Relaxed structures from a DFT study of HCl adsorbed on α-cristobalite SiO2(101) with 4.9 OCH3 per nm²

They can include metastable forms and reference structures, such as a clean host or a free molecule. Learned potentials proposed many of the starting structures, and made any amorphous part.

A slab (C8ClH33O64Si32), relaxed in r2SCAN+rVV10 with the first 40 atoms held:
138
Lattice="12.8567 0 0 -2.0524 12.6918 0 0 0 27" pbc="T T F"
H 7.08 2.814 5
H 3.353 5.987 5
H -0.375 9.16 5
H 8.755 12.333 5
H 1.73 0.184 5.474
H 10.859 3.357 5.474
H 7.132 6.53 5.474
H 3.405 9.703 5.474
O 5.86 1.102 6.332
O 2.133 4.275 6.332
O 11.262 7.448 6.332
O 7.535 10.621 6.332
Si 6.589 2.542 6.355
Si 2.862 5.715 6.355
Si -0.866 8.888 6.355
Si 8.264 12.061 6.355
Si 2.254 0.294 6.843
O 9.267 0.518 6.773
Si 11.383 3.467 6.843
O 5.539 3.691 6.773
Si 7.656 6.64 6.843
O 1.812 6.864 6.773
Si 3.929 9.813 6.843
O 10.941 10.037 6.773
O 0 2.816 6.898
O 9.129 5.989 6.898
O 5.402 9.162 6.898
O 1.675 12.335 6.898
Si 5.232 0.017 7.345
O 2.383 1.84 7.29
Si 1.505 3.19 7.345
O 11.512 5.013 7.29
Si 10.634 6.363 7.345
O 7.785 8.186 7.29
Si 6.907 9.536 7.345
O 4.058 11.358 7.29
O 7.806 2.577 7.414
O 4.078 5.75 7.414
O 0.351 8.923 7.414
O 9.48 12.096 7.414
Si 9.104 1.718 7.847
Si 5.376 4.89 7.846
Si 1.647 8.064 7.841
Si 10.78 11.238 7.841
O 10.407 2.674 7.865
O 6.679 5.848 7.865
O 2.953 9.017 7.866
O -0.775 12.194 7.865
O 5.254 0.662 8.823
O 1.541 3.829 8.829
O 10.667 7.008 8.826
O 6.94 10.149 8.849
O 8.917 1.116 9.332
O 5.183 4.287 9.329
O 1.426 7.458 9.318
O 10.594 10.63 9.323
Si 4.712 0.39 10.317
O 0.224 2.137 10.306
Si 0.987 3.56 10.319
O 9.37 5.303 10.305
Si 10.124 6.73 10.317
Si 6.397 9.893 10.35
O 1.926 11.641 10.318
O 5.656 8.46 10.365
O 3.663 1.535 10.747
O -0.043 4.724 10.742
Si 9.538 1.278 10.817
Si 5.802 4.437 10.816
O 3.536 6.927 10.824
Si 2.073 7.607 10.789
O 9.095 7.895 10.751
Si -1.628 10.803 10.798
O 5.37 11.059 10.777
O 11.009 0.617 10.899
O 7.277 3.786 10.888
O -0.162 10.137 10.888
O 9.673 2.835 11.226
O 5.927 5.99 11.242
O 2.236 9.161 11.201
O -1.49 12.36 11.198
O 5.95 0.459 11.347
Si 12.524 1.009 11.314
Si 8.789 4.185 11.312
Si 5.026 7.328 11.319
Si 1.355 10.511 11.317
O 2.205 3.601 11.379
O 11.349 6.78 11.367
O 7.609 9.922 11.429
O 8.559 0.512 11.847
Si 3.493 2.737 11.822
O 4.825 3.66 11.839
Si -0.221 5.921 11.819
O 1.105 6.856 11.841
Si 8.934 9.096 11.82
O 10.238 10.05 11.828
Si 5.172 12.285 11.823
O -0.226 1.598 12.817
O 8.875 4.815 12.799
O 5 7.915 12.829
O 1.445 11.086 12.828
O 3.205 2.208 13.319
O -0.509 5.4 13.318
O 8.763 8.537 13.346
O 4.828 11.796 13.319
H 4.397 0.543 13.703
H 0.638 3.71 13.718
H 9.915 6.832 13.677
H 3.354 6.941 13.66
H 10.815 8.371 13.718
H 5.741 9.977 13.729
H 2.8 9.847 13.803
H 0.961 0.243 13.854
C 4.398 7.175 13.892
C 0.027 0.798 13.968
H 7.945 3.385 14.002
C 8.832 4.027 13.985
C 9.88 7.876 13.984
C 1.821 10.305 13.959
H 12.063 0.098 14.147
C 4.186 1.534 14.108
H 9.728 3.405 14.06
C 0.461 4.713 14.109
H 1.407 5.261 14.131
H 4.945 6.246 14.075
C 5.7 10.995 14.117
H 6.709 11.416 14.145
H 5.115 2.109 14.15
H 1.081 9.524 14.158
H 7.619 8.539 14.636
H 0.115 1.469 14.823
H 8.792 4.707 14.835
H 4.443 7.789 14.79
H 1.875 10.973 14.818
H 3.784 1.435 15.117
H 0.068 4.644 15.123
H 9.726 7.946 15.059
H 5.3 10.973 15.13
Cl 7.102 8.435 15.845

A slab (C8ClH33O64Si32), relaxed in r2SCAN+rVV10 with the first 40 atoms held:
138
Lattice="12.8567 0 0 -2.0524 12.6918 0 0 0 27" pbc="T T F"
H 7.08 2.814 5
H 3.353 5.987 5
H -0.375 9.16 5
H 8.755 12.333 5
H 1.73 0.184 5.474
H 10.859 3.357 5.474
H 7.132 6.53 5.474
H 3.405 9.703 5.474
O 5.86 1.102 6.332
O 2.133 4.275 6.332
O 11.262 7.448 6.332
O 7.535 10.621 6.332
Si 6.589 2.542 6.355
Si 2.862 5.715 6.355
Si -0.866 8.888 6.355
Si 8.264 12.061 6.355
Si 2.254 0.294 6.843
O 9.267 0.518 6.773
Si 11.383 3.467 6.843
O 5.539 3.691 6.773
Si 7.656 6.64 6.843
O 1.812 6.864 6.773
Si 3.929 9.813 6.843
O 10.941 10.037 6.773
O 0 2.816 6.898
O 9.129 5.989 6.898
O 5.402 9.162 6.898
O 1.675 12.335 6.898
Si 5.232 0.017 7.345
O 2.383 1.84 7.29
Si 1.505 3.19 7.345
O 11.512 5.013 7.29
Si 10.634 6.363 7.345
O 7.785 8.186 7.29
Si 6.907 9.536 7.345
O 4.058 11.358 7.29
O 7.806 2.577 7.414
O 4.078 5.75 7.414
O 0.351 8.923 7.414
O 9.48 12.096 7.414
Si 9.105 1.717 7.845
Si 5.378 4.892 7.844
Si 1.647 8.063 7.842
Si 10.779 11.237 7.844
O 10.407 2.675 7.865
O 6.679 5.849 7.865
O 2.951 9.019 7.866
O -0.775 12.193 7.865
O 5.244 0.653 8.833
O 1.545 3.825 8.833
O 10.66 7.01 8.824
O 6.941 10.17 8.831
O 8.92 1.111 9.329
O 5.192 4.292 9.33
O 1.438 7.445 9.317
O 10.585 10.637 9.328
Si 4.715 0.382 10.333
O 0.235 2.135 10.313
Si 0.982 3.565 10.323
O 9.354 5.319 10.312
Si 10.107 6.749 10.316
O 5.635 8.487 10.332
Si 6.393 9.913 10.327
O 1.91 11.647 10.349
O -0.049 4.729 10.741
O 9.08 7.914 10.74
O 5.363 11.083 10.738
Si 9.543 1.281 10.812
O 3.677 1.535 10.786
Si 5.817 4.466 10.811
O 3.543 6.929 10.848
Si 2.075 7.599 10.792
Si -1.644 10.795 10.808
O 11.013 0.619 10.906
O 7.282 3.8 10.904
O -0.175 10.128 10.879
O 9.684 2.841 11.204
O 5.946 6.02 11.224
O 2.232 9.157 11.186
O -1.493 12.353 11.214
Si 12.529 1.008 11.321
Si 8.8 4.189 11.32
Si 5.038 7.356 11.31
Si 1.337 10.494 11.321
O 5.949 0.446 11.371
O 2.202 3.609 11.392
O 11.337 6.796 11.361
O 7.61 9.964 11.386
O 8.56 0.525 11.846
Si 3.508 2.77 11.813
O 4.825 3.703 11.835
Si -0.239 5.931 11.814
O 1.097 6.853 11.84
Si 8.905 9.107 11.826
O 10.23 10.043 11.842
Si 5.186 12.278 11.818
O -0.213 1.618 12.816
O 8.909 4.782 12.82
O 5.052 7.962 12.81
O 1.415 11.028 12.848
O -0.551 5.405 13.306
O 8.631 8.577 13.323
O 4.887 11.746 13.312
O 3.265 2.264 13.352
H 4.158 0.384 13.486
H 9.8 6.902 13.72
H 5.984 10.028 13.74
H 0.69 3.807 13.792
H 2.799 9.794 13.79
H 0.796 0.154 13.895
H 5.215 1.756 13.924
H 10.068 3.423 13.88
H 3.68 6.816 13.886
C 4.717 7.16 13.941
C -0.06 0.827 13.99
C 4.2 1.355 13.975
C 9.138 3.988 13.979
H 5.374 6.29 14.013
C 1.807 10.219 13.956
C 0.439 4.811 14.144
C 9.615 7.905 14.108
H 10.555 8.465 14.119
H 1.087 9.413 14.124
C 5.851 11.048 14.104
H 6.815 11.564 14.089
H 11.896 0.238 14.185
H 8.308 3.296 14.151
H 1.344 5.421 14.172
H 3.259 3.456 14.589
H 0.111 1.505 14.827
H 9.219 4.663 14.831
H 4.841 7.772 14.834
H 1.836 10.86 14.837
H 3.903 1.258 15.018
H 9.231 7.835 15.125
H 5.478 11.024 15.128
H 0.03 4.746 15.152
Cl 3.448 4.167 15.686

A slab (C8ClH33O64Si32), relaxed in r2SCAN+rVV10 with the first 40 atoms held:
138
Lattice="12.8567 0 0 -2.0524 12.6918 0 0 0 27" pbc="T T F"
H 7.08 2.814 5
H 3.353 5.987 5
H -0.375 9.16 5
H 8.755 12.333 5
H 1.73 0.184 5.474
H 10.859 3.357 5.474
H 7.132 6.53 5.474
H 3.405 9.703 5.474
O 5.86 1.102 6.332
O 2.133 4.275 6.332
O 11.262 7.448 6.332
O 7.535 10.621 6.332
Si 6.589 2.542 6.355
Si 2.862 5.715 6.355
Si -0.866 8.888 6.355
Si 8.264 12.061 6.355
Si 2.254 0.294 6.843
O 9.267 0.518 6.773
Si 11.383 3.467 6.843
O 5.539 3.691 6.773
Si 7.656 6.64 6.843
O 1.812 6.864 6.773
Si 3.929 9.813 6.843
O 10.941 10.037 6.773
O 0 2.816 6.898
O 9.129 5.989 6.898
O 5.402 9.162 6.898
O 1.675 12.335 6.898
Si 5.232 0.017 7.345
O 2.383 1.84 7.29
Si 1.505 3.19 7.345
O 11.512 5.013 7.29
Si 10.634 6.363 7.345
O 7.785 8.186 7.29
Si 6.907 9.536 7.345
O 4.058 11.358 7.29
O 7.806 2.577 7.414
O 4.078 5.75 7.414
O 0.351 8.923 7.414
O 9.48 12.096 7.414
Si 9.104 1.718 7.844
Si 5.377 4.891 7.845
Si 1.651 8.065 7.844
Si 10.776 11.236 7.842
O 10.407 2.675 7.865
O 6.679 5.847 7.865
O 2.952 9.021 7.865
O -0.776 12.192 7.866
O 5.266 0.651 8.831
O 1.517 3.826 8.833
O 10.674 6.998 8.833
O 6.933 10.183 8.824
O 8.912 1.119 9.329
O 5.19 4.284 9.328
O 1.466 7.464 9.33
O 10.567 10.617 9.316
Si 4.718 0.393 10.326
O 0.236 2.128 10.349
Si 0.989 3.555 10.333
O 9.368 5.305 10.312
Si 10.113 6.737 10.323
O 5.628 8.49 10.311
Si 6.381 9.92 10.316
O 1.908 11.659 10.331
O 3.688 1.563 10.739
O 9.08 7.899 10.742
O 5.352 11.085 10.741
Si 9.538 1.277 10.81
Si 5.815 4.452 10.81
O -0.05 4.707 10.788
Si 2.091 7.639 10.811
O -0.184 10.102 10.848
Si -1.652 10.77 10.792
O 11.007 0.611 10.881
O 7.285 3.789 10.899
O 3.556 6.973 10.905
O 9.686 2.834 11.219
O 5.958 6.012 11.203
O 2.22 9.193 11.224
O -1.495 12.329 11.185
Si 12.521 0.975 11.322
Si 8.799 4.181 11.318
Si 5.074 7.36 11.32
Si 1.312 10.528 11.309
O 5.935 0.443 11.386
O 2.223 3.618 11.371
O 11.332 6.781 11.392
O 7.61 9.967 11.361
O 8.555 0.522 11.842
Si 3.512 2.758 11.818
O 4.834 3.696 11.846
Si -0.218 5.943 11.814
O 1.099 6.875 11.835
Si 8.891 9.102 11.814
O 10.227 10.024 11.84
Si 5.178 12.278 11.826
O 12.601 1.507 12.849
O 8.904 4.798 12.812
O 5.186 7.951 12.82
O 1.326 11.135 12.809
O 3.213 2.227 13.313
O 8.579 8.577 13.306
O 4.903 11.749 13.323
O -0.46 5.437 13.353
H 0.43 3.557 13.487
H 4.308 0.508 13.741
H 6.074 10.074 13.721
H 1.128 0.271 13.787
H 9.817 6.977 13.794
H 9.808 3.296 13.929
H 1.49 4.928 13.923
H 6.378 6.614 13.872
H -0.041 9.986 13.888
C 0.996 10.332 13.941
C 0.138 0.698 13.956
C 8.98 4.006 13.992
C 0.475 4.528 13.975
C 5.436 7.158 13.976
H 1.655 9.464 14.012
C 4.177 1.528 14.104
H 5.142 2.042 14.088
H 4.621 6.449 14.149
C 9.569 7.982 14.144
C 5.887 11.077 14.109
H 6.827 11.637 14.121
H 10.221 12.585 14.126
H 8.048 3.458 14.157
H 10.475 8.591 14.17
H -0.466 6.629 14.589
H 0.171 1.339 14.836
H 9.151 4.679 14.832
H 5.506 7.832 14.83
H 1.12 10.946 14.834
H 0.18 4.433 15.019
H 3.805 1.506 15.128
H 5.503 11.006 15.126
H 9.161 7.921 15.153
Cl -0.276 7.342 15.685

A slab (C8ClH33O64Si32), relaxed in r2SCAN+rVV10 with the first 40 atoms held:
138
Lattice="12.8567 0 0 -2.0524 12.6918 0 0 0 27" pbc="T T F"
H 7.08 2.814 5
H 3.353 5.987 5
H -0.375 9.16 5
H 8.755 12.333 5
H 1.73 0.184 5.474
H 10.859 3.357 5.474
H 7.132 6.53 5.474
H 3.405 9.703 5.474
O 5.86 1.102 6.332
O 2.133 4.275 6.332
O 11.262 7.448 6.332
O 7.535 10.621 6.332
Si 6.589 2.542 6.355
Si 2.862 5.715 6.355
Si -0.866 8.888 6.355
Si 8.264 12.061 6.355
Si 2.254 0.294 6.843
O 9.267 0.518 6.773
Si 11.383 3.467 6.843
O 5.539 3.691 6.773
Si 7.656 6.64 6.843
O 1.812 6.864 6.773
Si 3.929 9.813 6.843
O 10.941 10.037 6.773
O 0 2.816 6.898
O 9.129 5.989 6.898
O 5.402 9.162 6.898
O 1.675 12.335 6.898
Si 5.232 0.017 7.345
O 2.383 1.84 7.29
Si 1.505 3.19 7.345
O 11.512 5.013 7.29
Si 10.634 6.363 7.345
O 7.785 8.186 7.29
Si 6.907 9.536 7.345
O 4.058 11.358 7.29
O 7.806 2.577 7.414
O 4.078 5.75 7.414
O 0.351 8.923 7.414
O 9.48 12.096 7.414
Si 9.103 1.716 7.84
Si 5.379 4.892 7.849
Si 1.648 8.066 7.841
Si 10.778 11.237 7.845
O 10.405 2.675 7.867
O 6.681 5.848 7.864
O 2.954 9.017 7.867
O -0.776 12.193 7.865
O 5.27 0.661 8.827
O 1.536 3.828 8.83
O 10.655 6.981 8.839
O 6.941 10.174 8.829
O 8.901 1.086 9.311
O 5.206 4.305 9.342
O 1.425 7.48 9.326
O 10.585 10.635 9.329
Si 4.707 0.384 10.314
O 0.18 2.146 10.289
Si 0.965 3.559 10.315
Si 10.114 6.752 10.341
O 5.698 8.464 10.35
Si 6.406 9.915 10.329
O 1.909 11.642 10.28
O 9.339 5.333 10.394
O 3.668 1.541 10.734
O -0.053 4.737 10.735
O 5.356 11.067 10.74
Si 9.526 1.251 10.789
Si 5.783 4.468 10.846
O 3.54 6.971 10.822
Si 2.071 7.634 10.797
O 9.101 7.934 10.75
Si -1.641 10.809 10.808
O 10.993 0.587 10.884
O -0.175 10.14 10.883
O 7.261 3.822 10.97
O 9.68 2.821 11.146
O 2.215 9.183 11.24
O -1.495 12.371 11.196
Si 12.502 1.008 11.298
Si 8.795 4.152 11.34
O 5.908 6.018 11.279
Si 5.028 7.373 11.327
Si 1.336 10.539 11.308
O 5.92 0.419 11.381
O 2.17 3.571 11.388
O 11.344 6.794 11.389
O 7.632 9.997 11.379
O 8.536 0.522 11.834
Si 3.478 2.73 11.82
O 4.787 3.683 11.838
Si -0.218 5.934 11.816
O 1.109 6.862 11.84
Si 8.915 9.131 11.83
Si 5.167 12.263 11.818
O 10.241 10.064 11.856
O 12.58 1.614 12.799
O 4.983 8.019 12.808
O 1.413 11.186 12.789
O 8.943 4.606 12.908
O 3.204 2.188 13.315
O -0.493 5.4 13.315
O 8.619 8.595 13.32
O 4.895 11.728 13.316
H 10.573 3.445 13.504
H 0.673 3.725 13.732
H 9.806 6.924 13.698
H 3.136 7.785 13.723
H 4.535 0.651 13.772
H 6.019 10.032 13.762
H 1.004 0.414 13.907
C 9.619 3.797 13.893
H 7.628 5.157 13.855
H 4.232 6.385 13.873
C 4.177 7.476 13.851
C -0.01 0.817 13.951
H 1.103 9.503 13.989
C 1.646 10.454 13.986
H 10.078 12.686 14.037
C 4.224 1.629 14.145
C 0.492 4.735 14.106
H 1.435 5.29 14.103
C 9.569 7.901 14.125
H 2.715 10.263 14.102
C 5.885 11.06 14.102
H 6.844 11.583 14.051
H 5.091 2.293 14.195
H 8.989 2.951 14.174
H 10.492 8.479 14.222
H -0.103 1.46 14.826
H 9.79 4.431 14.762
Cl 6.754 5.344 14.824
H 4.554 7.86 14.798
H 1.296 11.06 14.822
H 3.807 1.518 15.146
H 0.114 4.683 15.127
H 9.124 7.759 15.109
H 5.538 11.06 15.136

A slab (C8H32O64Si32), relaxed in r2SCAN+rVV10 with the first 40 atoms held:
136
Lattice="12.8567 0 0 -2.0524 12.6918 0 0 0 27" pbc="T T F"
H 7.08 2.814 5
H 3.353 5.987 5
H -0.375 9.16 5
H 8.755 12.333 5
H 1.73 0.184 5.474
H 10.859 3.357 5.474
H 7.132 6.53 5.474
H 3.405 9.703 5.474
O 5.86 1.102 6.332
O 2.133 4.275 6.332
O 11.262 7.448 6.332
O 7.535 10.621 6.332
Si 6.589 2.542 6.355
Si 2.862 5.715 6.355
Si -0.866 8.888 6.355
Si 8.264 12.061 6.355
Si 2.254 0.294 6.843
O 9.267 0.518 6.773
Si 11.383 3.467 6.843
O 5.539 3.691 6.773
Si 7.656 6.64 6.843
O 1.812 6.864 6.773
Si 3.929 9.813 6.843
O 10.941 10.037 6.773
O 0 2.816 6.898
O 9.129 5.989 6.898
O 5.402 9.162 6.898
O 1.675 12.335 6.898
Si 5.232 0.017 7.345
O 2.383 1.84 7.29
Si 1.505 3.19 7.345
O 11.512 5.013 7.29
Si 10.634 6.363 7.345
O 7.785 8.186 7.29
Si 6.907 9.536 7.345
O 4.058 11.358 7.29
O 7.806 2.577 7.414
O 4.078 5.75 7.414
O 0.351 8.923 7.414
O 9.48 12.096 7.414
Si 9.105 1.718 7.844
Si 5.376 4.891 7.844
Si 1.649 8.064 7.844
Si 10.779 11.237 7.844
O 10.407 2.675 7.865
O 6.679 5.847 7.865
O 2.952 9.02 7.865
O -0.776 12.194 7.865
O 5.26 0.652 8.831
O 1.532 3.827 8.83
O 10.662 7 8.83
O 6.935 10.171 8.831
O 8.912 1.117 9.329
O 5.178 4.289 9.326
O 1.453 7.459 9.326
O 10.588 10.634 9.328
Si 4.69 0.403 10.319
O 0.19 2.16 10.32
Si 0.963 3.579 10.319
O 9.321 5.333 10.319
Si 10.094 6.752 10.319
O 5.593 8.504 10.319
Si 6.366 9.923 10.319
O 1.863 11.676 10.319
O 3.669 1.583 10.726
O -0.057 4.758 10.726
O 9.073 7.932 10.725
O 5.345 11.103 10.725
Si 9.519 1.293 10.817
Si 5.789 4.462 10.812
Si 2.064 7.634 10.812
Si -1.662 10.81 10.816
O 10.985 0.627 10.923
O 7.255 3.793 10.908
O 3.529 6.964 10.911
O -0.197 10.143 10.925
O 9.663 2.854 11.207
O 5.938 6.023 11.203
O 2.214 9.196 11.197
O -1.515 12.372 11.202
Si 12.503 1.022 11.325
Si 8.769 4.196 11.319
Si 5.044 7.364 11.319
Si 1.322 10.537 11.325
O 5.902 0.441 11.388
O 2.176 3.617 11.385
O 11.306 6.791 11.386
O 7.577 9.96 11.388
O 8.52 0.548 11.844
Si 3.48 2.77 11.813
O 4.795 3.718 11.844
Si -0.247 5.944 11.815
O 1.068 6.893 11.844
Si 8.883 9.117 11.815
O 10.195 10.068 11.844
Si 5.155 12.289 11.813
O -0.24 1.607 12.832
O 8.863 4.788 12.824
O 5.144 7.952 12.826
O 1.44 11.118 12.833
O 3.201 2.222 13.308
O -0.525 5.397 13.309
O 8.609 8.567 13.309
O 4.882 11.739 13.308
H 4.391 0.562 13.711
H 0.658 3.734 13.718
H 9.768 6.892 13.734
H 6.047 10.067 13.728
H 1.005 0.289 13.847
H 2.727 9.813 13.813
H 9.978 3.431 13.93
H 6.333 6.622 13.89
C 0.05 0.805 13.972
C 9.028 3.969 13.976
C 5.373 7.137 13.971
C 1.773 10.322 13.966
H 12.116 0.069 14.146
C 4.188 1.562 14.098
H 5.12 2.135 14.116
H 8.209 3.248 14.068
C 0.463 4.737 14.099
H 1.398 5.305 14.109
H 4.574 6.399 14.095
C 9.602 7.908 14.095
H 10.549 8.456 14.069
C 5.875 11.081 14.093
H 6.82 11.633 14.073
H 0.993 9.581 14.166
H 0.115 1.469 14.834
H 9.027 4.621 14.849
H 5.392 7.791 14.843
H 1.86 10.989 14.823
H 3.799 1.486 15.113
H 0.079 4.67 15.117
H 9.239 7.875 15.122
H 5.509 11.041 15.12
